Relaxed point defects in La8Ge5Bi (I-4)

Each is one defect in a periodic cell, named by the atoms that it adds and removes. Nearby atoms may have rearranged, and its site needn't be the most stable one. Unless it was free, the lattice is the bulk crystal's, which may come from another functional.

One interstitial F atom (Bi5FGe25La40), relaxed in PBEsol with the lattice free:
71
Lattice="-9.3525 0 0 0 9.3525 0 14.0287 -14.0288 -23.1942" pbc="T T T"
Ge 4.679 -4.679 -23.177
La 11.07 -13.403 -22.536
La 7.64 -5.309 -22.536
Ge 8.054 -11.572 -22.136
Ge 10.656 -7.139 -22.136
La 10.946 -10.045 -21.454
La 7.764 -8.667 -21.454
Bi 4.679 -9.356 -20.88
F 9.355 -4.679 -20.88
La 3.99 -6.27 -20.305
La 5.368 -3.089 -20.305
Ge 6.895 -5.98 -19.623
Ge 11.815 -3.378 -19.623
La 9.984 -6.394 -19.224
La 8.726 -2.964 -19.224
Ge 9.355 -9.356 -18.582
La 2.94 -9.986 -17.984
La 6.418 -8.725 -17.984
Ge 3.443 -7.012 -17.401
Ge 5.914 -2.347 -17.401
La 6.252 -5.343 -16.771
La 3.105 -4.016 -16.771
Bi 9.355 -4.679 -16.281
La 0.658 -7.779 -15.696
La 8.699 -1.58 -15.696
Ge 7.013 -8.167 -15.056
Ge 2.345 -1.192 -15.056
La 4.024 -7.623 -14.49
La 5.334 -1.736 -14.49
Ge 4.679 -4.679 -13.906
La 7.624 -5.324 -13.354
La 1.733 -4.035 -13.354
Ge 1.194 -7.013 -12.784
Ge -1.189 -2.346 -12.784
La -1.571 0.66 -12.15
La 1.576 -0.666 -12.15
Bi 4.679 -0.003 -11.597
La 4.021 -6.249 -11.047
La 5.336 -3.11 -11.047
Ge -2.328 -5.873 -10.426
Ge 2.332 -3.485 -10.426
La -0.646 -2.945 -9.859
La 0.651 2.939 -9.859
Ge 0.002 -0.003 -9.283
La 2.944 -0.652 -8.706
La -2.94 0.646 -8.706
Ge -3.48 -2.333 -8.139
Ge 3.485 2.327 -8.139
La 3.109 -4.022 -7.519
La -3.104 4.016 -7.519
Bi 0.002 4.673 -6.968
La -0.66 -1.577 -6.415
La 0.665 1.571 -6.415
Ge 2.345 -1.194 -5.781
Ge -2.34 1.188 -5.781
La -4.029 -1.734 -5.211
La -5.318 1.727 -5.211
Ge -4.674 4.673 -4.66
La -1.73 4.018 -4.075
La 1.735 5.328 -4.075
Ge 1.191 2.339 -3.509
Ge -1.186 7.007 -3.509
La 1.579 -0.659 -2.87
La -1.574 0.652 -2.87
Bi -4.674 -0.003 -2.284
La -5.337 3.099 -1.794
La -4.01 6.247 -1.794
Ge -2.342 3.437 -1.164
Ge -7.006 5.909 -1.164
La -8.72 2.934 -0.582
La -0.628 6.412 -0.582
